Relaxed structures: Al0.1875Ga0.8125N/In0.125Al0.625Ga0.25N on Al0.1875Ga0.8125N(10−10)

Each layer is strained to the substrate's lattice, and an alloy is one quasirandom cell.

Bulk In0.125Al0.625Ga0.25N, strained in its (10-10) plane (10 Al, 4 Ga, 2 In and 16 N atoms), relaxed in r2SCAN+rVV10:
32
Lattice="10.284 0 0 0 6.334 0 0 -3.167 5.5035" pbc="T T T"
N 0.598 1.682 0.828
N 0.79 4.662 0.827
Al 3.902 1.591 0.892
N 5.792 1.592 0.931
Ga 8.93 1.599 0.93
Al 3.897 4.733 0.895
N 5.811 4.74 0.943
In 8.967 4.741 0.922
N 3.466 -0.001 1.827
Al 6.358 0.014 1.848
Ga 1.335 3.151 1.839
N 3.307 3.153 1.828
In 1.349 0.032 1.86
N 8.26 0.092 1.942
Al 6.368 3.152 1.853
N 8.247 3.078 1.954
N 5.715 3.176 3.636
Al 3.88 -0.01 3.681
N 5.757 -0.011 3.65
Al 8.953 0.012 3.683
N 0.65 3.163 3.706
Al 3.828 3.169 3.669
Al 8.987 3.156 3.666
N 0.577 0.009 3.812
N 8.326 1.594 4.443
N 8.382 -1.592 4.543
Al 1.259 -1.569 4.587
N 3.202 -1.581 4.585
Ga 6.418 -1.593 4.575
Al 1.317 1.572 4.571
N 3.244 1.574 4.569
Ga 6.387 1.591 4.56

A superlattice of the two layers (26 Al, 34 Ga, 4 In and 64 N atoms), relaxed in r2SCAN:
128
Lattice="10.284 0 0 0 6.334 0 0 0 21.9718" pbc="T T T"
N 0.713 1.574 0.931
Ga 3.815 1.587 0.87
N 5.771 1.582 0.879
Ga 9.024 1.582 0.887
Ga 3.813 4.745 0.875
N 0.716 4.759 0.938
N 5.767 4.751 0.885
Ga 9.028 4.751 0.91
Al 1.282 0.001 1.82
N 3.17 0 1.795
Ga 6.419 0 1.796
N 8.371 0.004 1.803
Al 1.289 3.165 1.811
N 3.186 3.165 1.845
Ga 6.409 3.166 1.801
N 8.365 3.163 1.8
N 0.675 0 3.603
Ga 9.004 0 3.632
N 0.67 3.167 3.594
Al 3.843 3.167 3.628
N 5.737 3.168 3.628
Ga 9.006 3.167 3.627
Ga 3.848 6.333 3.625
N 5.794 6.333 3.63
Ga 1.297 1.585 4.542
N 3.247 1.617 4.533
Ga 6.412 1.59 4.548
N 8.367 1.586 4.536
Ga 1.294 4.748 4.546
N 3.246 4.716 4.537
N 8.369 4.748 4.547
Ga 6.413 4.744 4.552
N 0.702 1.578 6.404
Ga 3.834 1.581 6.397
N 5.78 1.583 6.383
Ga 9.022 1.582 6.355
N 0.698 4.756 6.41
Ga 3.836 4.753 6.402
N 5.784 4.752 6.391
Ga 9.015 4.753 6.377
Al 1.291 0.002 7.288
Ga 6.415 0.005 7.312
N 8.366 0.014 7.269
Al 1.283 3.165 7.266
N 3.17 3.165 7.317
Ga 6.424 3.163 7.301
N 8.371 3.154 7.262
N 3.186 0.002 7.363
N 0.679 3.167 9.039
N 0.68 0.001 9.077
N 5.723 0.016 9.136
Ga 9.006 0.017 9.094
N 5.779 3.153 9.132
Ga 9.003 3.153 9.088
Al 3.835 0.008 9.155
Ga 3.841 3.156 9.151
N 8.298 4.753 9.88
Ga 1.288 1.603 10.016
Ga 1.342 4.733 9.982
Ga 6.369 4.756 10.041
N 3.255 1.545 10.117
Ga 6.406 1.579 10.075
N 8.358 1.584 10.057
N 3.301 4.785 10.096
N 0.581 1.695 11.811
N 0.756 4.648 11.794
Al 3.912 1.587 11.908
N 5.797 1.593 11.937
Ga 8.925 1.602 11.927
Al 3.913 4.739 11.907
N 5.824 4.741 11.94
In 8.939 4.738 11.874
In 1.336 0.024 12.821
Al 6.365 0.015 12.843
Ga 1.334 3.156 12.82
N 3.305 3.157 12.818
Al 6.372 3.153 12.85
N 3.456 6.332 12.829
N 8.265 0.087 12.929
N 8.246 3.085 12.946
N 5.714 3.176 14.626
N 5.755 6.324 14.638
Al 8.959 0.01 14.672
N 0.651 3.165 14.69
Al 3.824 3.17 14.657
Al 8.99 3.159 14.656
Al 3.874 6.326 14.672
N 0.583 0.008 14.791
N 8.334 1.594 15.44
Ga 6.392 1.59 15.543
N 8.384 4.742 15.534
Al 1.313 1.574 15.56
N 3.239 1.576 15.55
Ga 6.418 4.743 15.557
Al 1.26 4.764 15.575
N 3.2 4.753 15.563
N 0.784 1.503 17.326
N 0.602 4.841 17.325
Al 3.896 1.569 17.37
N 5.815 1.575 17.427
In 8.961 1.572 17.435
Al 3.897 4.756 17.362
N 5.79 4.757 17.409
Ga 8.935 4.763 17.422
N 3.458 3.169 18.287
Al 6.36 3.186 18.325
Ga 1.334 6.319 18.329
N 3.305 6.32 18.284
Al 6.366 6.314 18.327
In 1.34 3.197 18.389
N 8.263 3.272 18.457
N 8.242 6.229 18.461
Al 3.875 3.166 20.13
N 5.76 3.168 20.12
Al 3.821 6.329 20.115
N 5.716 6.331 20.103
Al 8.951 3.189 20.205
N 0.632 6.33 20.193
Al 8.985 6.31 20.174
N 0.563 3.169 20.357
N 3.177 1.588 20.967
Ga 6.417 1.572 21.02
N 8.386 1.57 21.011
N 3.177 4.741 20.971
Ga 6.417 4.76 21.03
Al 1.259 1.573 21.091
Al 1.262 4.76 21.1
N 8.381 4.763 21.062
